Relaxed crystal structures

Ga2TaO3 (P4/nmm), relaxed in r2SCAN:
{"group": "P4/nmm", "origin": 2, "cell": {"a": 3.75, "c": 14.536}, "sites": [["Ga", "2c", 0.25, 0.25, 0.0693], ["Ga", "2c", 0.25, 0.25, 0.8888], ["Ta", "2c", 0.25, 0.25, 0.6376], ["O", "2c", 0.25, 0.25, 0.7661], ["O", "4f", 0.75, 0.25, 0.3926]]}

Ga2TaO3 (Cmcm), relaxed in r2SCAN:
{"group": "Cmcm", "cell": {"a": 3.854, "b": 26.514, "c": 3.818}, "sites": [["Ta", "4c", 0, 0.0516, 0.25], ["O", "4c", 0, 0.9686, 0.25], ["O", "4c", 0, 0.55, 0.25], ["O", "4c", 0, 0.1229, 0.25], ["Ga", "4c", 0, 0.1897, 0.25], ["Ga", "4c", 0, 0.2873, 0.25]]}

Ga2TaO3 (Pm), relaxed in r2SCAN:
{"group": "Pm", "cell": {"a": 3.864, "b": 3.839, "c": 65.878, "beta": 91.31}, "sites": [["O", "1a", 0, 0, 0], ["Ta", "1a", -0.0023, 0, 0.0286], ["O", "1b", -0.0167, 0.5, 0.0296], ["O", "1a", 0.4958, 0, 0.0365], ["Ta", "1a", 0.5137, 0, 0.0696], ["O", "1a", 0.0061, 0, 0.062], ["O", "1b", 0.5005, 0.5, 0.0697], ["O", "1a", 0.5363, 0, 0.0986], ["Ta", "1a", 0.5661, 0, 0.1274], ["O", "1b", 0.5518, 0.5, 0.1351], ["O", "1a", 0.0523, 0, 0.1275], ["Ga", "1b", 0.5511, 0.5, 0.1642], ["O", "1a", 0.5565, 0, 0.1606], ["O", "1b", 0.0597, 0.5, 0.1752], ["Ta", "1b", 0.0696, 0.5, 0.2036], ["O", "1b", 0.5697, 0.5, 0.2023], ["O", "1a", 0.0738, 0, 0.2124], ["Ta", "1a", 0.0871, 0, 0.2453], ["O", "1b", 0.0842, 0.5, 0.2373], ["O", "1a", 0.5887, 0, 0.249], ["Ga", "1a", 0.6, 0, 0.2831], ["O", "1a", 0.0988, 0, 0.2742], ["O", "1b", 0.607, 0.5, 0.2882], ["Ta", "1b", 0.6404, 0.5, 0.3198], ["O", "1a", 0.6209, 0, 0.3129], ["O", "1b", 0.127, 0.5, 0.3219], ["O", "1b", 0.6328, 0.5, 0.3498], ["Ta", "1b", 0.6391, 0.5, 0.3779], ["O", "1b", 0.1414, 0.5, 0.3867], ["O", "1a", 0.6368, 0, 0.3799], ["Ta", "1b", 0.1545, 0.5, 0.4189], ["O", "1b", 0.6516, 0.5, 0.4122], ["O", "1a", 0.1544, 0, 0.4206], ["O", "1b", 0.1665, 0.5, 0.4488], ["Ta", "1b", 0.1774, 0.5, 0.4768], ["O", "1a", 0.1809, 0, 0.4859], ["O", "1b", 0.6782, 0.5, 0.4789], ["Ta", "1a", 0.1935, 0, 0.5183], ["O", "1b", 0.1907, 0.5, 0.511], ["O", "1a", 0.6954, 0, 0.5231], ["Ga", "1a", 0.708, 0, 0.5555], ["O", "1a", 0.2049, 0, 0.5476], ["O", "1b", 0.7104, 0.5, 0.5616], ["Ta", "1b", 0.7224, 0.5, 0.5928], ["O", "1a", 0.7198, 0, 0.5859], ["O", "1b", 0.2245, 0.5, 0.598], ["O", "1b", 0.734, 0.5, 0.6224], ["Ga", "1b", 0.238, 0.5, 0.6326], ["Ga", "1a", 0.2474, 0, 0.6574], ["Ga", "1a", 0.758, 0, 0.6839], ["Ga", "1b", 0.2589, 0.5, 0.6866], ["Ga", "1a", 0.2716, 0, 0.7234], ["Ga", "1b", 0.7692, 0.5, 0.7156], ["Ga", "1a", 0.3016, 0, 0.7639], ["Ga", "1b", -0.2008, 0.5, 0.7571], ["Ga", "1a", -0.1831, 0, 0.7952], ["Ga", "1b", 0.3189, 0.5, 0.7952], ["Ga", "1a", 0.8336, 0, 0.8356], ["Ga", "1b", 0.3307, 0.5, 0.8355], ["Ga", "1a", 0.3349, 0, 0.8718], ["Ga", "1b", 0.8369, 0.5, 0.8666], ["Ga", "1a", 1.2474, 0, 0.9133], ["Ga", "1b", 0.7502, 0.5, 0.906], ["Ga", "1a", 0.5766, 0, 0.9485], ["Ga", "1b", 1.067, 0.5, 0.9443], ["Ga", "1a", 1.1091, 0, 0.974]]}

Ga2TaO3 (P21/c), relaxed in r2SCAN:
{"group": "P2_1/c", "cell": {"a": 36.252, "b": 4.82, "c": 5.574, "beta": 92.4}, "sites": [["Ta", "4e", 0.0378, -0.0042, 0.1833], ["Ta", "4e", 0.134, -0.0047, 0.0852], ["Ta", "4e", 0.2108, 0.0099, 0.4302], ["O", "4e", 0.0153, 0.6803, 0.3522], ["O", "4e", 0.0483, 0.3039, 0.9582], ["O", "4e", 0.086, 0.8482, 0.1349], ["O", "4e", 0.1233, 0.3001, 0.3139], ["O", "4e", 0.1577, 0.6867, 0.9116], ["O", "4e", 0.1865, 0.3153, 0.6261], ["O", "4e", 0.226, 0.6993, 0.2172], ["O", "4e", 0.2527, 0.2184, 0.4099], ["O", "4e", 0.2971, 0.7433, 0.5739], ["Ga", "4e", 0.2824, -0.0204, 0.8163], ["Ga", "4e", 0.3519, 0.7503, 1.0822], ["Ga", "4e", 0.3502, 0.2462, 0.8296], ["Ga", "4e", 0.4423, 0.7507, 0.1086], ["Ga", "4e", 0.4147, 0.2513, 0.6008], ["Ga", "4e", 0.5094, 0.7498, 0.8771]]}

Ga2TaO3 (P21/c), relaxed in r2SCAN:
{"group": "P2_1/c", "cell": {"a": 12.216, "b": 4.822, "c": 5.649, "beta": 96.35}, "sites": [["Ta", "4e", 0.1123, 0.0001, 0.1976], ["O", "4e", 0.0413, 0.6992, 0.3699], ["O", "4e", 0.1532, 0.2767, -0.0405], ["O", "4e", 0.2489, 0.8101, 0.1806], ["Ga", "4e", 0.3573, 0.8451, -0.0616], ["Ga", "4e", 0.4329, 0.321, 0.0798]]}

Ga2TaO3 (P2), relaxed in r2SCAN:
{"group": "P2", "cell": {"a": 31.047, "b": 4.718, "c": 5.663, "beta": 89.71}, "sites": [["O", "1a", 0, 0.148, 0], ["O", "1b", 0, 0.3284, 0.5], ["Ta", "2e", 0.0555, -0.0169, 0.9377], ["Ta", "2e", 0.0559, 0.4814, 0.4298], ["O", "2e", 0.0417, 0.6843, 0.1661], ["O", "2e", 0.043, 0.7856, 0.6689], ["O", "2e", 0.0833, 0.2977, 0.7534], ["O", "2e", 0.0835, 0.1762, 0.2511], ["Ga", "2e", 0.14, -0.0112, 0.2508], ["Ta", "2e", 0.1402, 0.4937, 0.7503], ["O", "2e", 0.1166, 0.6709, 0.4632], ["O", "2e", 0.1167, 0.8029, 0.9587], ["O", "2e", 0.1639, 0.3043, 0.0338], ["O", "2e", 0.164, 0.1841, 0.539], ["Ta", "2e", 0.2249, 0.0021, 0.5601], ["Ta", "2e", 0.2241, 0.499, 0.0698], ["O", "2e", 0.196, 0.6971, 0.757], ["O", "2e", 0.1958, 0.7932, 0.2591], ["O", "2e", 0.2423, 0.2714, 0.3163], ["O", "2e", 0.2405, 0.2219, 0.8154], ["O", "2e", 0.277, 0.7904, 0.5185], ["O", "2e", 0.2769, 0.6971, 0.0178], ["Ga", "2e", 0.321, 0.8094, 0.2597], ["Ga", "2e", 0.3206, 0.6745, 0.7599], ["Ga", "2e", 0.3531, 0.3069, 0.2736], ["Ga", "2e", 0.353, 0.1772, 0.774], ["Ga", "2e", 0.4552, 0.7485, 0.2536], ["Ga", "2e", 0.4553, 0.737, 0.7534], ["Ga", "2e", 0.4225, 0.1646, 0.5079], ["Ga", "2e", 0.4225, 0.321, 1.0074], ["Ga", "1d", 0.5, 0.3435, 0.5], ["Ga", "1c", 0.5, 1.1418, 0]]}

Ga2TaO3 (Pc), relaxed in r2SCAN:
{"group": "Pc", "cell": {"a": 37.673, "b": 4.755, "c": 5.612, "beta": 88.61}, "sites": [["O", "2a", 0, 0.9065, 0], ["Ta", "2a", 0.0471, 0.7533, 0.9218], ["O", "2a", 0.035, 0.4504, 0.1615], ["O", "2a", 0.0686, 0.0635, 0.743], ["Ga", "2a", 0.1122, 0.7183, 0.2365], ["O", "2a", 0.0963, 0.4344, 0.4467], ["O", "2a", 0.1386, 0.0329, 0.1104], ["Ta", "2a", 0.1797, 0.7627, 0.5653], ["O", "2a", 0.1632, 0.4498, 0.7932], ["O", "2a", 0.2032, 0.0524, 0.3564], ["O", "2a", 0.229, 0.5698, 0.583], ["Ga", "2a", 0.2456, 0.7147, 0.8779], ["Ga", "2a", 0.3065, 0.8806, 0.9276], ["Ga", "2a", 0.3324, 0.3718, 0.8543], ["Ga", "2a", 0.3884, -0.005, 0.4039], ["Ga", "2a", 0.399, 0.5026, 0.6559], ["Ga", "2a", 0.4575, 0.9821, 0.3785], ["Ga", "2a", 0.4746, 0.5019, 0.6332], ["Ga", "2a", 0.521, 1.0171, 0.618], ["Ga", "2a", 0.5479, 0.5172, 0.6169], ["Ga", "2a", 0.6067, 0.4529, 0.854], ["Ga", "2a", 0.6359, 0.9487, 0.8575], ["O", "2a", 0.6708, 0.9489, 0.5956], ["O", "2a", 0.7014, 0.4697, 0.7918], ["Ta", "2a", 0.7155, 0.7522, 0.5442], ["O", "2a", 0.7373, 0.0569, 0.3533], ["O", "2a", 0.7651, 0.4383, 0.0582], ["Ta", "2a", 0.789, 0.7463, 0.8673], ["O", "2a", 0.7985, 0.0505, 0.6382], ["O", "2a", 0.8342, 0.5943, 0.8045], ["O", "2a", 0.8701, 0.0533, 0.968], ["Ta", "2a", 0.8815, 0.7462, 0.7342], ["O", "2a", 0.9023, 0.4311, 0.5561], ["O", "2a", 0.9315, 0.0693, 0.2485], ["Ta", "2a", 0.9547, 0.7552, 0.0644], ["O", "2a", 0.9636, 0.4453, 0.8385]]}

Ga2TaO3 (P1), relaxed in r2SCAN:
{"group": "P1", "cell": {"a": 37.58, "b": 4.772, "c": 5.571, "alpha": 90.2, "beta": 89.09, "gamma": 89.97}, "sites": [["O", "1a", 0, 0.9065, 0], ["O", "1a", 0.001, 0.0955, 0.5006], ["Ta", "1a", 0.0461, 0.7489, 0.9306], ["Ta", "1a", 0.0481, 0.2454, 0.4227], ["O", "1a", 0.0353, 0.4431, 0.1564], ["O", "1a", 0.0359, 0.551, 0.6596], ["O", "1a", 0.0693, 0.0608, 0.7491], ["O", "1a", 0.0693, 0.9321, 0.2453], ["Ga", "1a", 0.1165, 0.7456, 0.2344], ["Ta", "1a", 0.1173, 0.2578, 0.751], ["O", "1a", 0.0972, 0.4256, 0.451], ["O", "1a", 0.0968, 0.5661, 0.9466], ["O", "1a", 0.1352, 0.06, 0.0292], ["O", "1a", 0.1358, 0.9394, 0.5322], ["Ta", "1a", 0.1833, 0.7575, 0.519], ["Ga", "1a", 0.1832, 0.2417, 0.0364], ["O", "1a", 0.1633, 0.4404, 0.7409], ["O", "1a", 0.1635, 0.5566, 0.2462], ["O", "1a", 0.2037, 0.0513, 0.3183], ["O", "1a", 0.2008, 0.9416, 0.8174], ["O", "1a", 0.2301, 0.5666, 0.5429], ["O", "1a", 0.2296, 0.4215, 0.0416], ["Ga", "1a", 0.2432, 0.723, 0.8562], ["Ga", "1a", 0.2457, 0.2786, 0.3342], ["Ga", "1a", 0.3043, 0.8936, 0.8939], ["Ga", "1a", 0.3065, 0.1186, 0.3995], ["Ga", "1a", 0.3312, 0.3839, 0.8233], ["Ga", "1a", 0.332, 0.6302, 0.3126], ["Ga", "1a", 0.3815, 1.0819, 0.3831], ["Ga", "1a", 0.3902, 0.0864, 0.8866], ["Ga", "1a", 0.3984, 0.5928, 0.6425], ["Ga", "1a", 0.4009, 0.5882, 0.1458], ["Ga", "1a", 0.4539, 1.0133, 0.355], ["Ga", "1a", 0.4579, 0.0501, 0.8526], ["Ga", "1a", 0.4735, 0.5301, 0.6109], ["Ga", "1a", 0.4739, 0.5212, 0.1158], ["Ga", "1a", 0.5206, 0.0179, 0.5952], ["Ga", "1a", 0.52, 0.9895, 0.0998], ["Ga", "1a", 0.5471, 0.5172, 0.5983], ["Ga", "1a", 0.5472, 0.488, 0.0977], ["Ga", "1a", 0.6067, 0.4367, 0.8366], ["Ga", "1a", 0.6065, 0.5706, 0.3383], ["Ga", "1a", 0.6346, 0.933, 0.8465], ["Ga", "1a", 0.6347, 0.0746, 0.3469], ["O", "1a", 0.6703, 0.9496, 0.5838], ["O", "1a", 0.6703, 0.0555, 0.0838], ["O", "1a", 0.7013, 0.4688, 0.7746], ["O", "1a", 0.7012, 0.5354, 0.2749], ["Ta", "1a", 0.7147, 0.7568, 0.5329], ["Ta", "1a", 0.7147, 0.2487, 0.0322], ["O", "1a", 0.7371, 0.0614, 0.3438], ["O", "1a", 0.7371, 0.9419, 0.8438], ["O", "1a", 0.7651, 0.4376, 0.0468], ["O", "1a", 0.765, 0.5652, 0.5468], ["Ta", "1a", 0.7885, 0.746, 0.86], ["Ta", "1a", 0.7884, 0.2546, 0.3608], ["O", "1a", 0.7984, 0.0533, 0.6327], ["O", "1a", 0.7985, 0.9487, 0.1325], ["O", "1a", 0.8343, 0.5959, 0.7966], ["O", "1a", 0.8342, 0.406, 0.2975], ["O", "1a", 0.8705, 0.0556, 0.9595], ["O", "1a", 0.8703, 0.9453, 0.4587], ["Ta", "1a", 0.8812, 0.7459, 0.729], ["Ta", "1a", 0.8811, 0.2557, 0.2312], ["O", "1a", 0.9026, 0.43, 0.5523], ["O", "1a", 0.9025, 0.5707, 0.0526], ["O", "1a", 0.9319, 0.0702, 0.2455], ["O", "1a", 0.9319, 0.929, 0.7441], ["Ta", "1a", 0.9542, 0.7529, 0.0649], ["Ta", "1a", 0.9551, 0.2415, 0.5633], ["O", "1a", 0.964, 0.4433, 0.8388], ["O", "1a", 0.964, 0.5549, 0.3392]]}

Ga2TaO3 (P21/m), relaxed in r2SCAN:
{"group": "P2_1/m", "cell": {"a": 8.519, "b": 3.048, "c": 8.151, "beta": 85.96}, "sites": [["Ta", "2e", 0.1072, 0.25, 0.1305], ["O", "2e", 0.939, 0.75, 0.1122], ["O", "2e", 0.2445, 0.75, 0.1222], ["O", "2e", 0.0546, 0.25, 0.3638], ["Ga", "2e", 0.1695, 0.75, 0.5316], ["Ga", "2e", 0.5538, 0.25, 0.3562]]}

GaTa3O9 (Amm2), no spin, relaxed in r2SCAN:
{"group": "Amm2", "cell": {"a": 3.819, "b": 3.845, "c": 23.09}, "sites": [["O", "2a", 0, 0, 0], ["Ta", "2a", 0, 0, 0.079], ["O", "2b", 0.5, 0, 0.1062], ["O", "2a", 0, 0, 0.588], ["Ta", "2b", 0.5, 0, 0.1991], ["O", "2a", 0, 0, 0.179], ["O", "2b", 0.5, 0, 0.7126], ["Ga", "2b", 0.5, 0, 0.8068], ["O", "2b", 0.5, 0, 0.2824], ["O", "2a", 0, 0, 0.8236], ["Ta", "2a", 0, 0, 0.9125], ["O", "2b", 0.5, 0, 0.8934], ["O", "2a", 0, 0, 0.4205]]}

GaTa5O14 (P2/c), no spin, relaxed in r2SCAN:
{"group": "P2/c", "cell": {"a": 5.542, "b": 4.822, "c": 18.173, "beta": 107.33}, "sites": [["Ga", "2a", 0, 0, 0], ["Ta", "2b", 0.5, 0.5, 0], ["Ta", "4g", 0.0244, 0.4904, 0.3501], ["Ta", "4g", 0.4679, 0.008, 0.6506], ["O", "2e", 0, 0.3449, 0.25], ["O", "2f", 0.5, 0.1498, 0.25], ["O", "4g", 0.101, 0.1801, 0.1021], ["O", "4g", 0.1636, 0.3286, 0.9597], ["O", "4g", 0.2342, 0.1991, 0.8279], ["O", "4g", 0.2711, 0.3122, 0.6748], ["O", "4g", 0.3395, 0.1801, 0.5402], ["O", "4g", 0.4019, 0.3135, 0.3976]]}

Ga2TaO3 (P2), relaxed in r2SCAN:
{"group": "P2", "cell": {"a": 31.043, "b": 4.666, "c": 5.713, "beta": 90.24}, "sites": [["O", "1a", 0, 0.148, 0], ["O", "1b", 0, 0.316, 0.5], ["Ta", "2e", 0.0553, 0.9749, 0.9525], ["Ta", "2e", 0.0565, 0.4752, 0.4445], ["O", "2e", 0.0412, 0.6908, 0.1893], ["O", "2e", 0.0417, 0.7575, 0.6973], ["O", "2e", 0.0852, 0.2654, 0.7475], ["O", "2e", 0.0852, 0.1818, 0.2496], ["Ga", "2e", 0.1402, 0.9746, 0.2858], ["Ta", "2e", 0.1405, 0.4833, 0.7796], ["O", "2e", 0.1142, 0.6894, 0.4907], ["O", "2e", 0.1154, 0.7599, 0.9851], ["O", "2e", 0.1667, 0.2562, 0.4963], ["O", "2e", 0.1658, 0.2093, 0.9899], ["Ta", "2e", 0.2251, -0.0114, 0.9527], ["Ta", "2e", 0.223, 0.4764, 0.4428], ["O", "2e", 0.1942, 0.7059, 0.7378], ["O", "2e", 0.1942, 0.7626, 0.2398], ["O", "2e", 0.2432, 0.2403, 0.2071], ["O", "2e", 0.2421, 0.2253, 0.712], ["O", "2e", 0.276, 0.7669, 0.9855], ["O", "2e", 0.2758, 0.6852, 0.4867], ["Ga", "2e", 0.3201, 0.7761, 0.2439], ["Ga", "2e", 0.3197, 0.6668, 0.7407], ["Ga", "2e", 0.353, 0.2734, 0.232], ["Ga", "2e", 0.353, 0.1701, 0.732], ["Ga", "2e", 0.4556, 0.7282, 0.2475], ["Ga", "2e", 0.4557, 0.7177, 0.7475], ["Ga", "2e", 0.422, 0.1457, 0.9931], ["Ga", "2e", 0.422, 0.3005, 0.4934], ["Ga", "1c", 0.5, 0.319, 0], ["Ga", "1d", 0.5, 0.127, 0.5]]}

Ga2TaO3 (P-1), relaxed in r2SCAN:
{"group": "P-1", "cell": {"a": 4.827, "b": 5.517, "c": 26.482, "alpha": 93.57, "beta": 94.8, "gamma": 90.11}, "sites": [["Ga", "2i", 0.0611, 0.154, 0.364], ["Ga", "2i", 0.1697, 0.2039, 0.2766], ["Ga", "2i", 0.2249, 0.3015, 0.6357], ["Ga", "2i", 0.2276, 0.7128, 0.4978], ["Ga", "2i", 0.2384, 0.1959, 0.4645], ["Ga", "2i", 0.2878, 0.7243, 0.4042], ["Ga", "2i", 0.3888, 0.722, 0.5974], ["Ga", "2i", 0.4112, 0.2965, 0.7236], ["Ta", "2i", 0.0194, 0.3436, 0.0523], ["Ta", "2i", 0.0776, 0.5184, 0.1844], ["Ta", "2i", 0.4079, 0.9812, 0.8157], ["Ta", "2i", 0.4702, 0.1561, 0.9477], ["O", "2i", 0.0821, 0.7985, 0.7834], ["O", "2i", 0.0982, 0.5748, 0.8816], ["O", "2i", 0.1691, 0.3409, 0.9789], ["O", "2i", 0.225, 0.0724, 0.0667], ["O", "2i", 0.2193, 0.2986, 0.7843], ["O", "2i", 0.2726, 0.7884, 0.1706], ["O", "2i", 0.2708, 0.5155, 0.2583], ["O", "2i", 0.2925, 0.0735, 0.8818], ["O", "2i", 0.3115, 0.8408, 0.979], ["O", "2i", 0.3365, 0.5726, 0.0668], ["O", "2i", 0.3849, 0.2888, 0.1708], ["O", "2i", 0.4652, 0.015, 0.2577]]}
